Relaxed surfaces of MgCd3Se4 (I-42m)

Miller indices refer to the conventional cell with roughly a = 6.0 Å, c = 12.1 Å. A slab's termination, or an adsorbate's site, needn't be the most stable one. Unless it was free, the lattice is the bulk crystal's, which may come from another functional.

A (103) slab (24 Cd, 8 Mg and 32 Se atoms), relaxed in r2SCAN+rVV10 with the first 22 atoms held:
64
Lattice="11.3299 0 0 3.238 11.6731 0 0 0 27.8146" pbc="T T F"
Se 3.988 3.571 11.801
Se 5.607 9.408 11.801
Cd 5.662 1.572 12.228
Cd 7.281 7.409 12.228
Se 8.088 2.507 12.695
Se 9.707 8.344 12.695
Cd 9.708 0.45 13.068
Cd 11.327 6.286 13.068
Se 0.826 1.379 13.441
Se 2.445 7.216 13.441
Cd 4.043 5.164 13.907
Cd 5.662 11.001 13.907
Se 4.888 0.179 14.335
Se 6.507 6.015 14.335
Mg 8.089 4.042 14.747
Mg 9.708 9.878 14.747
Se 10.461 4.918 15.159
Se 12.08 10.755 15.159
Cd 12.135 2.92 15.587
Cd 13.754 8.756 15.587
Se 3.231 3.855 16.053
Se 4.85 9.691 16.053
Se 6.556 9.275 7.271
Se 5.016 3.501 7.467
Se 8.958 2.465 8.213
Cd 3.164 2.124 8.27
Mg 8.057 7.67 8.325
Se 10.521 8.2 8.263
Mg 6.577 1.793 8.49
Se 3.297 7.159 9.123
Cd 10.162 0.573 9.337
Cd 12.153 6.57 9.358
Cd 6.38 10.381 9.488
Se 1.468 0.92 9.589
Cd 4.755 5.094 9.682
Se 5.569 0.081 10.045
Se 7.285 5.901 10.049
Cd 10.39 9.626 10.438
Cd 8.871 3.846 10.501
Se 11.357 4.655 10.966
Se 12.905 10.411 11.036
Mg 3.295 8.432 11.306
Mg 1.619 2.717 11.46
Cd 4.891 1.842 16.35
Cd 6.275 7.531 16.534
Se 8.843 8.474 16.718
Se 7.365 2.666 16.796
Cd 10.525 6.494 17.33
Cd 8.981 0.599 17.373
Se 11.485 1.473 17.704
Se 12.973 7.415 17.733
Mg 3.312 5.476 18.147
Se 4.129 0.204 18.345
Mg 4.895 10.997 18.254
Cd 7.428 4.681 18.446
Cd 9.49 10.178 18.49
Se 5.587 6.407 18.763
Cd 11.407 3.578 19.228
Cd 13.432 9.432 19.436
Cd 3.303 2.151 19.612
Se 9.648 5.377 19.557
Se 11.461 11.173 19.648
Se 2.364 4.3 20.3
Se 4.313 10.012 20.404
